Relaxed crystal structures

Cs2NaLi2I5 (C2/m), relaxed in r2SCAN+rVV10:
{"group": "C2/m", "cell": {"a": 16.601, "b": 4.738, "c": 11.039, "beta": 116.11}, "sites": [["Cs", "4i", 0.185, 0, 0.7231], ["Na", "2a", 0, 0, 0], ["Li", "4i", 0.4487, 0, 0.7031], ["I", "2d", 0, 0.5, 0.5], ["I", "4i", 0.1438, 0, 0.3174], ["I", "4i", 0.393, 0, 0.0653]]}

I2O5 (P21/c), relaxed in r2SCAN+rVV10:
{"group": "P2_1/c", "cell": {"a": 10.948, "b": 4.982, "c": 8.055, "beta": 107.64}, "sites": [["I", "4e", 0.1257, 0.1227, 0.2125], ["I", "4e", 0.3745, 0.6711, 0.1541], ["O", "4e", 0.0162, 0.8379, 0.1507], ["O", "4e", 0.1953, 0.0353, 0.4373], ["O", "4e", 0.4933, 0.8482, 0.3384], ["O", "4e", 0.3099, 0.4902, 0.2986], ["O", "4e", 0.2517, 0.9743, 0.1201]]}

IO3 (C2/m), relaxed in r2SCAN+rVV10:
{"group": "C2/m", "cell": {"a": 10.451, "b": 8.687, "c": 4.874, "beta": 94.06}, "sites": [["I", "4g", 0, 0.1765, 0], ["I", "4i", 0.2897, 0, 0.2186], ["O", "4i", 0.0652, 0, 0.7962], ["O", "4i", 0.3189, 0, 0.5746], ["O", "8j", 0.0655, 0.309, 0.7597], ["O", "8j", 0.1562, 0.166, 0.2315]]}

IO2 (P21/c), relaxed in r2SCAN+rVV10:
{"group": "P2_1/c", "cell": {"a": 7.663, "b": 6.682, "c": 8.266, "beta": 116.19}, "sites": [["I", "4e", 0.6765, 0.7567, 0.8602], ["I", "4e", 0.8619, 0.1305, 0.1894], ["O", "4e", 0.6852, 0.0482, 0.9472], ["O", "4e", 0.6902, 0.4484, 0.7904], ["O", "4e", 0.9412, 0.7428, 0.9933], ["O", "4e", 0.6802, 0.6492, 0.1585]]}

IF3 (Pnma), relaxed in r2SCAN+rVV10:
{"group": "Pnma", "cell": {"a": 8.673, "b": 6.719, "c": 4.719}, "sites": [["I", "4c", 0.0542, 0.25, 0.1625], ["F", "4c", 0.1741, 0.25, 0.4957], ["F", "8d", 0.0765, 0.5458, 0.2277]]}

IO2 (P21/c), relaxed in r2SCAN:
{"group": "P2_1/c", "cell": {"a": 7.851, "b": 6.808, "c": 8.365, "beta": 116.48}, "sites": [["I", "4e", 0.685, 0.7555, 0.8604], ["I", "4e", 0.8592, 0.1242, 0.1872], ["O", "4e", 0.6908, 0.0432, 0.9468], ["O", "4e", 0.692, 0.4537, 0.7863], ["O", "4e", 0.9425, 0.7413, 0.9932], ["O", "4e", 0.6836, 0.6516, 0.1597]]}
